Relaxed crystal structures

Mg4Ir7As6 (Im-3m), relaxed in PBE:
{"group": "Im-3m", "cell": {"a": 8.18}, "sites": [["Mg", "8c", 0.25, 0.25, 0.25], ["Ir", "2a", 0, 0, 0], ["Ir", "12d", 0.25, 0, 0.5], ["As", "12e", 0.3137, 0, 0]]}

Hf4Co7Ge6 (Im-3m), relaxed in PBE:
{"group": "Im-3m", "cell": {"a": 7.847}, "sites": [["Hf", "8c", 0.25, 0.25, 0.25], ["Co", "2a", 0, 0, 0], ["Co", "12d", 0.25, 0, 0.5], ["Ge", "12e", 0.3179, 0, 0]]}

Hf4Os7Ge6 (Im-3m), relaxed in PBE:
{"group": "Im-3m", "cell": {"a": 8.187}, "sites": [["Hf", "8c", 0.25, 0.25, 0.25], ["Os", "2a", 0, 0, 0], ["Os", "12d", 0.25, 0, 0.5], ["Ge", "12e", 0.3061, 0, 0]]}

Ta4Os7Si6 (Im-3m), relaxed in PBE:
{"group": "Im-3m", "cell": {"a": 7.963}, "sites": [["Ta", "8c", 0.25, 0.25, 0.25], ["Os", "2a", 0, 0, 0], ["Os", "12d", 0.25, 0, 0.5], ["Si", "12e", 0.3097, 0, 0]]}

Hf4Os7Si6 (Im-3m), relaxed in PBE:
{"group": "Im-3m", "cell": {"a": 8.063}, "sites": [["Hf", "8c", 0.25, 0.25, 0.25], ["Os", "2a", 0, 0, 0], ["Os", "12d", 0.25, 0, 0.5], ["Si", "12e", 0.3086, 0, 0]]}

Ta4Co7Si6 (Im-3m), relaxed in PBE:
{"group": "Im-3m", "cell": {"a": 7.573}, "sites": [["Ta", "8c", 0.25, 0.25, 0.25], ["Co", "2a", 0, 0, 0], ["Co", "12d", 0.25, 0, 0.5], ["Si", "12e", 0.318, 0, 0]]}

Ta4Fe7Si6 (Im-3m), relaxed in PBE:
{"group": "Im-3m", "cell": {"a": 7.569}, "sites": [["Ta", "8c", 0.25, 0.25, 0.25], ["Fe", "2a", 0, 0, 0], ["Fe", "12d", 0.25, 0, 0.5], ["Si", "12e", 0.3159, 0, 0]]}
